Relaxed structures: Fm-3m LiH(100) on P21/c NdS2(100)

4 cells of LiH(100) on 1 of NdS2(100), with [001] along [010]; the film is strained by +1.1% and +0.7% in the plane and −0.2% along its normal. The learned potential PET-MAD placed the film on the substrate, for up to three pairs of terminations. DFT then relaxed up to 6 Å on each side of the interface, with the rest of the substrate held and the rest of the film rigid, and the same atoms of each slab alone.

The interface (36 H, 36 Li, 12 Nd and 24 S atoms), relaxed in r2SCAN+rVV10:
108
Lattice="4.0351 0 0 0 8.0378 0 0 0 56" pbc="T T F"
S 1.075 1.015 7.366
S 0.944 5.035 7.369
Nd 3.2 2.971 8.201
Nd 2.854 6.991 8.2
S 1.396 3.16 10.441
S 0.62 7.18 10.442
S 3.411 0.851 10.485
S 2.641 4.869 10.484
Nd 1.167 1.036 12.752
Nd 0.85 5.054 12.752
S 3.071 3.005 13.493
S 2.981 7.024 13.493
S 1.054 1.003 15.647
S 0.964 5.022 15.647
Nd 3.185 2.973 16.388
Nd 2.868 6.992 16.388
S 3.409 0.858 18.64
S 1.391 3.153 18.599
S 2.644 4.877 18.64
S 0.626 7.172 18.599
Nd 1.167 1.038 20.851
Nd 0.85 5.057 20.851
S 3.071 3.008 21.591
S 2.981 7.027 21.591
S 1.054 1.006 23.746
S 0.964 5.025 23.746
Nd 3.185 2.976 24.486
Nd 2.868 6.995 24.486
S 3.42 0.869 26.748
S 1.381 3.152 26.7
S 2.633 4.887 26.748
S 0.634 7.17 26.701
Nd 1.203 1.079 28.943
Nd 0.816 5.097 28.942
S 3.101 3.006 29.75
S 2.944 7.022 29.75
Li 2.968 2.879 32.597
Li 2.954 6.896 32.591
H 2.951 0.868 32.694
H 0.951 2.865 32.696
H 2.96 4.886 32.698
H 0.935 6.883 32.691
Li 0.937 0.861 32.862
Li 0.943 4.878 32.864
H 0.939 0.863 34.73
Li 2.956 0.864 34.718
Li 0.942 2.872 34.72
H 2.96 2.874 34.711
H 0.94 4.883 34.731
Li 2.958 4.884 34.719
Li 0.938 6.891 34.719
H 2.956 6.893 34.71
Li 0.939 0.864 36.723
H 2.957 0.865 36.71
H 0.94 2.874 36.711
Li 2.957 2.874 36.709
Li 0.939 4.883 36.723
H 2.957 4.884 36.711
H 0.939 6.893 36.71
Li 2.956 6.893 36.709
H 0.939 0.865 38.706
Li 2.956 0.865 38.706
Li 0.939 2.874 38.706
H 2.956 2.874 38.706
H 0.939 4.884 38.706
Li 2.956 4.884 38.706
Li 0.939 6.893 38.706
H 2.956 6.893 38.706
Li 0.939 0.865 40.697
H 2.956 0.865 40.697
H 0.939 2.874 40.697
Li 2.956 2.874 40.697
Li 0.939 4.884 40.697
H 2.956 4.884 40.697
H 0.939 6.893 40.697
Li 2.956 6.893 40.697
H 0.939 0.865 42.687
Li 2.956 0.865 42.687
Li 0.939 2.874 42.687
H 2.956 2.874 42.687
H 0.939 4.884 42.687
Li 2.956 4.884 42.687
Li 0.939 6.893 42.687
H 2.956 6.893 42.687
Li 0.939 0.865 44.678
H 2.956 0.865 44.678
H 0.939 2.874 44.678
Li 2.956 2.874 44.678
Li 0.939 4.884 44.678
H 2.956 4.884 44.678
H 0.939 6.893 44.678
Li 2.956 6.893 44.678
H 0.941 0.866 46.649
H 2.959 2.876 46.649
H 0.941 4.885 46.649
H 2.959 6.894 46.649
Li 2.958 0.866 46.653
Li 0.94 2.875 46.653
Li 2.958 4.885 46.653
Li 0.94 6.894 46.653
Li 0.942 0.865 48.567
H 2.96 0.865 48.632
H 0.943 2.875 48.632
Li 2.96 2.874 48.567
Li 0.942 4.883 48.567
H 2.96 4.884 48.632
H 0.943 6.894 48.632
Li 2.96 6.893 48.567

The strained slab of Fm-3m LiH(100) alone (36 H and 36 Li atoms), relaxed in r2SCAN+rVV10:
72
Lattice="4.0351 0 0 0 8.0378 0 0 0 30.24" pbc="T T F"
Li 0.938 0.869 7.221
H 2.955 0.869 7.171
H 0.938 2.878 7.171
Li 2.955 2.878 7.221
Li 0.938 4.888 7.221
H 2.955 4.888 7.171
H 0.938 6.897 7.171
Li 2.955 6.897 7.221
H 0.937 0.869 9.161
Li 2.954 0.869 9.156
Li 0.936 2.878 9.156
H 2.955 2.879 9.161
H 0.937 4.888 9.161
Li 2.954 4.888 9.156
Li 0.936 6.897 9.156
H 2.955 6.898 9.161
Li 0.935 0.869 11.137
H 2.954 0.869 11.139
H 0.936 2.878 11.139
Li 2.953 2.878 11.137
Li 0.935 4.888 11.137
H 2.954 4.888 11.139
H 0.936 6.897 11.139
Li 2.953 6.897 11.137
H 0.935 0.869 13.113
Li 2.952 0.869 13.113
Li 0.935 2.878 13.113
H 2.952 2.878 13.113
H 0.935 4.888 13.113
Li 2.952 4.888 13.113
Li 0.935 6.897 13.113
H 2.952 6.897 13.113
Li 0.935 0.869 15.104
H 2.952 0.869 15.104
H 0.935 2.878 15.104
Li 2.952 2.878 15.104
Li 0.935 4.888 15.104
H 2.952 4.888 15.104
H 0.935 6.897 15.104
Li 2.952 6.897 15.104
H 0.935 0.869 17.094
Li 2.952 0.869 17.094
Li 0.935 2.878 17.094
H 2.952 2.878 17.094
H 0.935 4.888 17.094
Li 2.952 4.888 17.094
Li 0.935 6.897 17.094
H 2.952 6.897 17.094
Li 0.935 0.869 19.085
H 2.952 0.869 19.085
H 0.935 2.878 19.085
Li 2.952 2.878 19.085
Li 0.935 4.888 19.085
H 2.952 4.888 19.085
H 0.935 6.897 19.085
Li 2.952 6.897 19.085
H 0.937 0.87 21.056
Li 2.954 0.87 21.06
Li 0.936 2.879 21.06
H 2.955 2.879 21.056
H 0.937 4.889 21.056
Li 2.954 4.888 21.06
Li 0.936 6.898 21.06
H 2.955 6.898 21.056
Li 0.938 0.868 22.974
H 2.956 0.869 23.039
H 0.939 2.878 23.039
Li 2.955 2.878 22.974
Li 0.938 4.887 22.974
H 2.956 4.888 23.039
H 0.939 6.897 23.039
Li 2.955 6.897 22.974
